Relaxed surfaces of CoNiSi4 (P4/mmm)

Miller indices refer to the conventional cell with roughly a = 3.8 Å, c = 5.4 Å. A slab's termination, or an adsorbate's site, needn't be the most stable one. Unless it was free, the lattice is the bulk crystal's, which may come from another functional.

A (101) slab (5 Co, 5 Ni and 20 Si atoms), relaxed in r2SCAN:
30
Lattice="3.7727 0 0 0 6.5298 0 0 0 27.9025" pbc="T T F"
Si 0 6.489 7.13
Si 1.886 3.288 7.15
Ni 1.886 1.079 7.799
Co 0 4.344 7.821
Si 1.886 5.42 8.546
Si 0 2.18 8.568
Si 1.886 1.098 10.107
Si 0 4.321 10.084
Co 0 2.166 10.888
Ni 1.886 5.431 10.884
Si 1.886 3.235 11.622
Si 0 0.009 11.653
Si 0 2.15 13.177
Si 1.886 5.454 13.196
Ni 1.886 3.256 13.951
Co 0 6.52 13.951
Si 1.886 1.057 14.707
Si 0 4.361 14.726
Si 0 6.502 16.25
Si 1.886 3.276 16.281
Ni 1.886 1.08 17.019
Co 0 4.345 17.015
Si 0 2.19 17.818
Si 1.886 5.413 17.795
Si 0 4.331 19.335
Si 1.886 1.091 19.357
Co 0 2.168 20.082
Ni 1.886 5.432 20.104
Si 0 0.022 20.773
Si 1.886 3.223 20.752

A (100) slab (4 Co, 4 Ni and 16 Si atoms), relaxed in r2SCAN with the first 12 atoms held:
24
Lattice="3.7727 0 0 0 5.3296 0 0 0 27.2243" pbc="T T F"
Si 0 1.31 10.783
Ni 1.886 2.665 10.783
Si 0 4.02 10.783
Co 0 0 12.669
Si 1.886 1.31 12.669
Si 1.886 4.02 12.669
Si 0 1.31 14.555
Ni 1.886 2.665 14.555
Si 0 4.02 14.555
Co 0 0 16.442
Si 1.886 1.31 16.442
Si 1.886 4.02 16.442
Si 0 1.226 6.975
Ni 1.886 2.665 6.982
Si 0 4.104 6.975
Si 1.886 1.316 8.847
Si 1.886 4.014 8.847
Co 0 0 8.95
Ni 1.886 2.665 18.269
Si 0 1.298 18.379
Si 0 4.032 18.379
Co 0 0 20.214
Si 1.886 1.389 20.236
Si 1.886 3.941 20.236

A (201) slab (6 Co, 6 Ni and 24 Si atoms), relaxed in r2SCAN with the first 14 atoms held:
36
Lattice="3.7727 0 0 0 11.3072 0 0 0 24.6894" pbc="T T F"
Si 1.886 2.531 10.566
Si 0 8.184 10.566
Co 0 3.765 11.004
Si 1.886 5 11.441
Si 0 10.654 11.441
Ni 1.886 0.624 11.893
Si 0 1.901 12.345
Si 1.886 7.555 12.345
Co 0 8.79 12.782
Si 0 4.371 13.219
Si 1.886 10.025 13.219
Ni 1.886 5.648 13.671
Si 1.886 1.272 14.123
Si 0 6.925 14.123
Si 1.886 3.884 7.177
Co 0 5.102 7.514
Si 1.886 6.396 7.903
Si 0 0.632 8.011
Ni 1.886 1.911 8.354
Si 1.886 8.779 8.74
Si 0 3.199 8.755
Co 0 10.024 9.221
Si 1.886 11.273 9.643
Si 0 5.66 9.666
Ni 1.886 6.896 10.187
Co 0 2.518 14.497
Si 1.886 3.711 15.004
Si 0 9.404 15.018
Ni 1.886 10.705 15.481
Si 0 0.679 15.934
Si 1.886 6.241 15.941
Co 0 7.493 16.308
Si 1.886 8.71 16.66
Si 0 2.998 16.77
Ni 1.886 4.296 17.189
Si 0 5.606 17.534

A (112) slab (6 Co, 6 Ni and 24 Si atoms), relaxed in r2SCAN:
36
Lattice="5.3353 0 0 0 7.5413 0 0 0 23.4783" pbc="T T F"
Ni 2.668 1.861 7.013
Si 1.242 3.771 7.004
Si 4.093 3.771 7.004
Co 2.668 5.645 7.01
Si 1.233 7.507 6.985
Si 4.102 7.507 6.985
Si 1.345 5.623 8.83
Si 3.991 5.623 8.83
Si 1.33 1.893 8.874
Si 4.005 1.893 8.874
Co 0 3.765 8.979
Ni 0 7.521 8.984
Si 1.332 0.007 10.835
Si 4.004 0.007 10.835
Co 2.668 1.874 10.75
Si 1.336 3.747 10.801
Si 3.999 3.747 10.801
Ni 2.668 5.651 10.757
Si 1.336 1.864 12.643
Si 4 1.864 12.643
Ni 0 3.762 12.722
Si 1.331 5.665 12.677
Si 4.004 5.665 12.677
Co 0 7.539 12.728
Ni 2.668 1.891 14.494
Co 2.668 5.647 14.499
Si 1.323 3.79 14.649
Si 4.012 3.79 14.649
Si 1.338 7.519 14.604
Si 3.998 7.519 14.604
Ni 0 0.01 16.465
Si 1.434 1.906 16.493
Si 3.901 1.906 16.493
Co 0 3.767 16.468
Si 1.425 5.641 16.474
Si 3.91 5.641 16.474
